Relaxed point defects in ZrO2 (Pca21)

Each is one defect in a periodic cell, named by the atoms that it adds and removes. Nearby atoms may have rearranged, and its site needn't be the most stable one. Unless it was free, the lattice is the bulk crystal's, which may come from another functional.

Ag in place of one Zr atom (AgO64Zr31, charge +1), loosely relaxed in r2SCAN:
96
Lattice="10.5737 0 0 5.2868 -10.1458 0 5.2868 0 -10.1966" pbc="T T T"
Zr 18.641 -6.298 -10.16
Zr 13.392 -6.191 -10.181
Ag 10.918 -8.887 -9.989
O 19.983 -9.925 -9.003
O 14.658 -9.96 -8.929
O 11.969 -5.268 -8.895
O 17.27 -5.256 -8.91
O 14.617 -4.86 -8.914
O 9.329 -4.84 -8.899
O 12.026 -0.158 -8.923
O 6.722 -0.142 -8.934
O 16.566 -7.93 -8.387
O 13.921 -7.244 -8.375
O 5.987 -2.865 -8.388
O 11.275 -2.87 -8.401
O 8.598 -2.144 -8.372
O 8.638 -7.231 -8.339
O 13.912 -2.132 -8.35
O 11.259 -7.977 -8.156
Zr 18.331 -8.929 -7.651
Zr 5.116 -1.186 -7.657
Zr 10.428 -1.179 -7.658
Zr 13.134 -8.947 -7.621
Zr 10.369 -6.169 -7.601
Zr 15.694 -6.243 -7.642
Zr 7.746 -3.874 -7.648
Zr 13.036 -3.855 -7.636
O 14.45 -9.953 -6.373
O 9.149 -9.946 -6.411
O 6.488 -5.253 -6.362
O 9.125 -4.873 -6.354
O 14.419 -4.871 -6.36
O 6.528 -0.193 -6.399
O 11.788 -0.177 -6.37
O 11.775 -5.223 -6.348
O 12.489 -7.928 -5.861
O 9.856 -2.19 -5.858
O 7.211 -7.952 -5.826
O 15.129 -7.272 -5.837
O 9.848 -7.242 -5.791
O 7.203 -2.884 -5.829
O 12.491 -2.863 -5.828
O 4.573 -2.176 -5.825
Zr 10.724 -8.96 -5.128
Zr 16.017 -8.961 -5.099
Zr 8.072 -6.26 -5.085
Zr 13.381 -6.232 -5.084
Zr 5.436 -3.88 -5.091
Zr 10.718 -3.857 -5.062
Zr 8.088 -1.192 -5.114
Zr 13.373 -1.174 -5.117
O 14.632 -9.964 -3.856
O 9.334 -9.948 -3.845
O 6.696 -5.266 -3.81
O 12.001 -5.258 -3.811
O 9.35 -4.908 -3.816
O 14.642 -4.897 -3.803
O 6.693 -0.195 -3.842
O 11.987 -0.208 -3.808
O 5.995 -7.969 -3.275
O 11.259 -7.955 -3.306
O 13.933 -7.279 -3.279
O 5.993 -2.887 -3.276
O 11.278 -2.895 -3.251
O 3.343 -2.202 -3.293
O 8.647 -2.231 -3.333
O 8.599 -7.261 -3.238
Zr 7.752 -8.983 -2.56
Zr 13.04 -8.98 -2.566
Zr 10.405 -6.269 -2.559
Zr 7.765 -3.892 -2.557
Zr 5.111 -1.186 -2.579
Zr 5.138 -6.293 -2.55
Zr 13.049 -3.901 -2.545
Zr 10.363 -1.169 -2.534
O 14.286 -10.099 -1.386
O 9.12 -9.981 -1.286
O 6.515 -5.282 -1.263
O 11.776 -5.278 -1.265
O 9.151 -4.877 -1.269
O 1.202 -0.182 -1.272
O 6.427 -0.189 -1.272
O 3.858 -4.988 -1.245
O 4.548 -2.235 -0.758
O 12.492 -7.959 -0.737
O 9.802 -7.282 -0.737
O 1.931 -2.892 -0.734
O 7.206 -2.895 -0.737
O 9.85 -2.217 -0.73
O 7.243 -7.991 -0.638
O 4.637 -7.3 -0.646
Zr 10.724 -8.963 -0.012
Zr 5.442 -3.907 -0.017
Zr 10.73 -3.891 -0.023
Zr 2.822 -1.207 -0.032
Zr 8.071 -1.181 -0.041

Ag in place of one Zr atom (AgO64Zr31, atomic moments summing to 0.9 μB), loosely relaxed in r2SCAN:
96
Lattice="10.5737 0 0 5.2868 -10.1458 0 5.2868 0 -10.1966" pbc="T T T"
Zr 18.638 -6.282 -10.171
Zr 13.379 -6.219 -10.193
Ag 10.841 -8.842 -10.001
O 19.929 -9.894 -8.994
O 6.684 -0.109 -8.961
O 14.64 -9.962 -8.942
O 11.961 -5.278 -8.899
O 17.261 -5.258 -8.903
O 14.61 -4.866 -8.915
O 9.318 -4.832 -8.908
O 11.999 -0.172 -8.942
O 16.558 -7.937 -8.383
O 13.906 -7.253 -8.372
O 5.977 -2.859 -8.381
O 11.271 -2.88 -8.401
O 8.592 -2.14 -8.36
O 13.907 -2.135 -8.358
O 8.635 -7.222 -8.33
O 11.27 -7.971 -7.982
Zr 18.324 -8.939 -7.674
Zr 7.741 -3.862 -7.65
Zr 5.114 -1.156 -7.687
Zr 10.412 -1.184 -7.673
Zr 13.117 -8.965 -7.628
Zr 10.354 -6.161 -7.588
Zr 15.685 -6.243 -7.643
Zr 13.038 -3.862 -7.644
O 14.459 -9.959 -6.382
O 9.155 -9.936 -6.414
O 6.481 -5.251 -6.36
O 14.416 -4.869 -6.363
O 6.531 -0.211 -6.399
O 11.796 -0.181 -6.405
O 11.779 -5.231 -6.343
O 9.118 -4.867 -6.35
O 9.867 -2.192 -5.855
O 7.219 -7.952 -5.835
O 12.54 -7.976 -5.778
O 15.144 -7.258 -5.83
O 7.212 -2.891 -5.815
O 12.496 -2.866 -5.832
O 4.578 -2.172 -5.843
O 9.862 -7.218 -5.741
Zr 10.736 -8.956 -5.133
Zr 16.022 -8.969 -5.121
Zr 8.07 -6.266 -5.073
Zr 13.384 -6.234 -5.077
Zr 5.434 -3.872 -5.097
Zr 10.724 -3.86 -5.056
Zr 8.097 -1.193 -5.114
Zr 13.382 -1.172 -5.132
O 9.339 -9.954 -3.853
O 14.637 -9.958 -3.862
O 11.985 -0.182 -3.875
O 6.7 -5.262 -3.806
O 12.004 -5.257 -3.804
O 9.353 -4.904 -3.81
O 14.65 -4.898 -3.807
O 6.7 -0.199 -3.845
O 5.988 -7.973 -3.282
O 11.255 -7.971 -3.278
O 13.928 -7.267 -3.261
O 5.992 -2.883 -3.277
O 3.344 -2.202 -3.302
O 8.653 -2.229 -3.329
O 8.59 -7.265 -3.221
O 11.282 -2.889 -3.248
Zr 7.733 -9.018 -2.556
Zr 13.05 -8.982 -2.569
Zr 10.394 -6.28 -2.556
Zr 7.769 -3.885 -2.559
Zr 5.115 -1.176 -2.586
Zr 5.137 -6.293 -2.544
Zr 13.052 -3.893 -2.535
Zr 10.402 -1.15 -2.528
O 14.317 -10.089 -1.387
O 1.338 -0.334 -1.358
O 9.168 -9.948 -1.289
O 6.507 -5.274 -1.262
O 11.77 -5.291 -1.264
O 3.857 -4.965 -1.257
O 9.14 -4.881 -1.267
O 6.455 -0.196 -1.285
O 4.548 -2.22 -0.763
O 7.19 -7.985 -0.665
O 12.498 -7.967 -0.725
O 9.812 -7.27 -0.718
O 1.959 -2.949 -0.688
O 7.206 -2.89 -0.737
O 9.862 -2.213 -0.725
O 4.596 -7.269 -0.65
Zr 2.799 -1.185 -0.057
Zr 10.726 -8.967 -0.026
Zr 5.433 -3.901 -0.02
Zr 10.732 -3.893 -0.017
Zr 8.08 -1.174 -0.048

Ag in place of one Zr atom (AgO128Zr63, charge -1), relaxed in r2SCAN:
192
Lattice="0 10.1458 10.1966 0 10.1458 -10.1966 -10.5737 10.1458 0" pbc="T T T"
O -1.234 10.404 -9.007
O -3.874 15.024 -8.921
O -6.509 15.419 -8.922
O -7.25 18.135 -8.353
O -1.935 13.062 -8.317
Zr -0.158 9.015 -7.715
Zr -2.807 11.338 -7.683
Zr -5.456 14.042 -7.655
Zr -8.094 16.415 -7.651
O -1.398 10.353 -6.422
O -4.076 15.033 -6.372
O -6.721 15.396 -6.372
O -9.305 20.041 -6.397
O -0.696 7.968 -5.85
O -3.336 12.327 -5.818
O -5.988 13.028 -5.818
O -8.622 17.379 -5.797
O -3.357 17.41 -5.84
O -5.994 18.095 -5.836
O -0.699 13.106 -5.656
O -8.498 22.383 -5.593
Zr -10.37 21.498 -5.166
Zr -2.453 8.977 -5.135
Zr -5.117 11.326 -5.116
Zr -7.771 14.024 -5.095
Zr -2.499 14.035 -5.079
Zr -10.415 16.413 -5.108
Zr -5.127 16.403 -5.105
Zr -7.766 19.102 -5.116
O -1.21 10.352 -3.867
O -1.201 5.248 -3.817
O -3.854 9.951 -3.841
O -6.503 10.32 -3.836
O -9.147 15.019 -3.817
O -3.871 15.036 -3.814
O -6.506 15.398 -3.823
O -1.217 15.403 -3.809
O -9.162 20.086 -3.841
O -3.856 20.092 -3.834
O -6.506 20.478 -3.831
O -9.136 25.177 -3.799
O -1.926 7.954 -3.304
O -4.585 12.324 -3.278
O -7.229 13.015 -3.258
O -9.867 17.401 -3.273
O -4.583 17.409 -3.281
O -7.229 18.097 -3.276
O -1.917 18.061 -3.335
O -1.977 13.055 -3.214
O -9.894 22.452 -3.234
O -7.217 23.203 -3.215
Zr -0.141 3.848 -2.556
Zr -2.782 6.248 -2.556
Zr -5.43 8.96 -2.575
Zr -0.16 8.973 -2.588
Zr -8.114 11.266 -2.562
Zr -2.8 11.323 -2.568
Zr -5.463 14.022 -2.558
Zr -0.166 14.023 -2.554
Zr -8.097 16.398 -2.56
Zr -2.798 16.405 -2.561
Zr -5.456 19.109 -2.564
Zr -8.103 21.477 -2.585
O -1.544 20.325 -1.403
O -1.417 5.203 -1.271
O -4.043 9.941 -1.287
O -1.415 10.324 -1.3
O -6.642 10.362 -1.289
O -9.345 15.018 -1.269
O -4.079 15.016 -1.268
O -6.711 15.407 -1.276
O -1.431 15.401 -1.266
O -9.357 20.091 -1.292
O -4.125 20.115 -1.281
O -6.736 20.479 -1.284
O -9.358 25.155 -1.267
O -0.714 7.929 -0.75
O -0.693 2.882 -0.686
O -3.34 7.25 -0.732
O -5.987 7.956 -0.749
O -8.654 12.302 -0.698
O -3.358 12.328 -0.725
O -6.025 13.026 -0.714
O -0.71 13.028 -0.709
O -8.641 17.392 -0.722
O -3.358 17.407 -0.748
O -6 18.096 -0.73
O -0.695 18.078 -0.722
O -8.628 22.471 -0.721
O -3.343 22.465 -0.716
O -5.981 23.186 -0.71
O -8.591 27.484 -0.669
Zr -7.754 8.977 -0.054
Zr -2.475 3.861 0.021
Zr -5.121 6.25 -0.017
Zr -2.473 8.957 -0.024
Zr -5.117 11.318 -0.019
Zr -2.484 14.033 -0.009
Zr -7.765 14.051 -0.001
Zr -10.421 16.38 -0.007
Zr -5.12 16.4 -0.016
Zr -7.771 19.097 -0.02
Zr -2.487 19.119 -0.044
Zr -10.402 21.473 -0.026
Zr -5.138 21.475 -0.013
Zr -7.77 24.182 -0.013
Zr -10.399 26.546 -0.004
Ag -10.311 11.468 0.162
O -9.18 10.053 1.217
O -1.215 10.33 1.247
O -1.24 5.286 1.276
O -3.861 9.959 1.259
O -6.506 10.33 1.263
O -9.17 14.985 1.296
O -3.856 15.04 1.277
O -6.513 15.404 1.267
O -1.216 15.418 1.284
O -9.148 20.097 1.252
O -3.864 20.103 1.261
O -6.506 20.47 1.266
O -9.145 25.173 1.29
O -4.584 7.265 1.805
O -1.941 7.962 1.814
O -4.586 12.337 1.824
O -7.236 13.041 1.836
O -1.938 13.034 1.825
O -9.862 17.392 1.813
O -4.569 17.409 1.812
O -7.222 18.092 1.827
O -1.928 18.151 1.826
O -9.867 22.475 1.816
O -4.577 22.484 1.825
O -7.218 23.174 1.816
O -9.863 27.579 1.828
O -9.863 12.307 2.433
Zr -2.809 6.255 2.535
Zr -5.45 8.965 2.531
Zr -0.16 8.955 2.518
Zr -2.804 11.329 2.529
Zr -5.441 14.041 2.546
Zr -0.157 14.036 2.541
Zr -8.097 16.39 2.549
Zr -2.79 16.422 2.538
Zr -5.441 19.106 2.529
Zr -8.09 21.471 2.523
Zr -0.182 3.909 2.626
Zr -8.064 11.353 2.597
O -1.435 5.272 3.843
O -4.058 9.959 3.809
O -6.678 10.331 3.827
O -1.414 10.328 3.79
O -4.056 15.04 3.82
O -6.697 15.414 3.822
O -1.426 15.412 3.827
O -9.346 20.098 3.783
O -4.052 20.106 3.807
O -6.701 20.48 3.809
O -9.365 25.179 3.829
O -9.337 15.029 3.868
O -0.694 7.951 4.345
O -8.63 22.482 4.347
O -3.336 12.33 4.367
O -5.964 13.042 4.372
O -0.7 13.032 4.366
O -8.632 17.407 4.368
O -3.341 17.419 4.361
O -5.974 18.104 4.364
Zr -2.466 8.955 5.078
Zr -5.111 11.326 5.086
Zr -7.742 14.043 5.13
Zr -2.468 14.031 5.091
Zr -10.41 16.416 5.127
Zr -5.109 16.405 5.09
Zr -7.756 19.104 5.072
Zr -10.406 21.46 5.057
O -1.207 10.334 6.325
O -9.149 20.118 6.3
O -3.839 15.033 6.372
O -6.483 15.402 6.373
O -4.584 12.333 6.912
O -1.923 13.02 6.918
O -9.854 17.408 6.938
O -4.559 17.399 6.922
O -7.204 18.092 6.903
O -9.853 22.461 6.904
Zr -2.795 11.311 7.633
Zr -5.429 14.031 7.648
Zr -0.154 8.995 7.667
Zr -8.086 16.411 7.66
O -9.163 19.899 8.789
O -4.055 15.028 8.925
O -6.696 15.4 8.922

Ag in place of one Zr atom (AgO128Zr63, charge -2, atomic moments summing to 0.9 μB), relaxed in r2SCAN:
192
Lattice="0 10.1458 10.1966 0 10.1458 -10.1966 -10.5737 10.1458 0" pbc="T T T"
O -1.296 10.337 -8.936
O -3.878 15.034 -8.914
O -6.507 15.414 -8.921
O -9.131 20.106 -8.898
O -1.937 13.059 -8.327
O -7.218 18.105 -8.347
Zr -0.159 9.019 -7.703
Zr -2.796 11.32 -7.687
Zr -5.449 14.04 -7.656
Zr -8.095 16.414 -7.647
O -1.399 10.356 -6.385
O -4.072 15.033 -6.367
O -6.715 15.398 -6.369
O -9.321 20.048 -6.353
O -0.7 7.966 -5.83
O -3.33 12.328 -5.807
O -5.982 13.027 -5.825
O -8.618 17.383 -5.792
O -3.353 17.413 -5.833
O -5.991 18.101 -5.819
O -0.695 13.108 -5.658
O -8.511 22.392 -5.595
Zr -2.454 8.975 -5.122
Zr -5.111 11.33 -5.112
Zr -7.766 14.029 -5.093
Zr -2.495 14.035 -5.076
Zr -10.412 16.413 -5.103
Zr -5.123 16.406 -5.102
Zr -7.77 19.107 -5.103
Zr -10.374 21.501 -5.146
O -1.209 5.256 -3.822
O -3.85 9.958 -3.834
O -6.495 10.322 -3.835
O -1.207 10.356 -3.844
O -9.132 15.04 -3.82
O -3.865 15.043 -3.811
O -6.499 15.41 -3.819
O -1.215 15.411 -3.805
O -9.157 20.095 -3.817
O -3.856 20.1 -3.825
O -6.506 20.486 -3.823
O -9.139 25.184 -3.794
O -1.928 7.97 -3.283
O -4.574 12.332 -3.275
O -7.201 13.02 -3.285
O -9.87 17.413 -3.269
O -4.582 17.416 -3.275
O -7.231 18.108 -3.262
O -1.919 18.07 -3.324
O -1.97 13.06 -3.209
O -9.892 22.462 -3.221
O -7.222 23.209 -3.21
Zr -2.794 6.264 -2.563
Zr -5.436 8.97 -2.563
Zr -0.156 8.98 -2.571
Zr -8.114 11.299 -2.55
Zr -2.796 11.327 -2.562
Zr -5.452 14.029 -2.554
Zr -8.097 16.403 -2.555
Zr -2.797 16.413 -2.551
Zr -5.456 19.114 -2.555
Zr -8.102 21.485 -2.571
Zr -0.161 3.858 -2.54
Zr -0.165 14.033 -2.547
O -1.549 20.331 -1.385
O -1.428 5.3 -1.275
O -4.042 9.953 -1.282
O -1.413 10.339 -1.287
O -6.642 10.373 -1.28
O -4.069 15.026 -1.267
O -9.355 15.053 -1.274
O -6.711 15.412 -1.276
O -1.428 15.406 -1.263
O -9.356 20.105 -1.278
O -4.129 20.12 -1.273
O -6.736 20.483 -1.276
O -9.357 25.162 -1.26
O -0.749 2.97 -0.755
O -8.59 12.375 -0.792
O -3.351 7.272 -0.732
O -5.99 7.961 -0.743
O -0.701 7.965 -0.723
O -3.34 12.327 -0.717
O -0.702 13.036 -0.703
O -5.969 13.054 -0.704
O -8.642 17.408 -0.718
O -3.361 17.407 -0.736
O -6 18.101 -0.72
O -0.695 18.08 -0.714
O -8.627 22.476 -0.709
O -3.357 22.472 -0.714
O -5.986 23.191 -0.711
O -8.594 27.489 -0.658
Zr -2.461 3.882 -0.002
Zr -5.123 6.261 -0.01
Zr -7.767 8.993 -0.029
Zr -2.473 8.965 -0.017
Zr -5.116 11.329 -0.014
Zr -7.771 14.037 -0.012
Zr -2.481 14.037 -0.007
Zr -10.426 16.393 -0.007
Zr -5.121 16.4 -0.009
Zr -7.773 19.104 -0.012
Zr -2.485 19.124 -0.014
Zr -10.405 21.478 -0.015
Zr -5.141 21.481 -0.006
Zr -7.767 24.188 -0.008
Zr -10.4 26.552 0.011
Ag -10.343 11.475 0.125
O -1.24 5.287 1.277
O -3.855 9.962 1.268
O -6.491 10.327 1.268
O -1.215 10.337 1.26
O -9.174 14.987 1.293
O -3.86 15.033 1.277
O -6.511 15.412 1.28
O -1.217 15.402 1.284
O -9.153 20.098 1.262
O -3.897 20.091 1.267
O -6.518 20.476 1.273
O -9.142 25.165 1.293
O -4.574 7.269 1.812
O -1.938 7.962 1.819
O -4.585 12.337 1.836
O -7.24 13.026 1.828
O -1.939 13.03 1.826
O -9.863 17.394 1.825
O -4.579 17.403 1.826
O -7.228 18.095 1.832
O -1.926 18.099 1.829
O -9.867 22.475 1.822
O -4.578 22.479 1.831
O -7.216 23.173 1.817
O -9.869 27.555 1.85
O -9.874 12.291 2.411
Zr -2.807 6.252 2.537
Zr -5.448 8.963 2.538
Zr -0.162 8.957 2.525
Zr -2.805 11.33 2.537
Zr -5.454 14.037 2.545
Zr -0.158 14.036 2.544
Zr -8.101 16.387 2.549
Zr -2.796 16.41 2.544
Zr -5.45 19.107 2.534
Zr -8.091 21.473 2.528
Zr -0.184 3.896 2.617
Zr -8.086 11.324 2.585
O -1.432 5.272 3.843
O -4.061 9.96 3.819
O -6.687 10.328 3.829
O -1.419 10.326 3.8
O -4.068 15.034 3.823
O -6.705 15.412 3.828
O -1.425 15.41 3.827
O -9.347 20.101 3.791
O -4.051 20.103 3.813
O -6.703 20.483 3.816
O -9.367 25.177 3.834
O -9.34 15.029 3.866
O -8.629 22.488 4.343
O -0.695 7.953 4.352
O -3.342 12.331 4.371
O -5.972 13.043 4.379
O -0.709 13.029 4.357
O -8.632 17.409 4.374
O -3.341 17.413 4.376
O -5.981 18.105 4.37
Zr -2.466 8.958 5.09
Zr -5.116 11.33 5.09
Zr -7.75 14.042 5.133
Zr -2.473 14.034 5.09
Zr -10.408 16.417 5.127
Zr -5.115 16.406 5.09
Zr -7.761 19.111 5.083
Zr -10.405 21.468 5.064
O -1.206 10.342 6.337
O -9.152 20.127 6.309
O -3.849 15.037 6.372
O -6.489 15.41 6.378
O -4.592 12.339 6.916
O -1.939 13.023 6.901
O -9.856 17.414 6.942
O -4.572 17.41 6.919
O -7.212 18.1 6.912
O -9.85 22.49 6.874
Zr -2.798 11.319 7.647
Zr -0.149 9.006 7.681
Zr -5.434 14.039 7.65
Zr -8.091 16.421 7.67
O -9.169 19.919 8.807
O -4.057 15.04 8.924
O -6.697 15.407 8.926
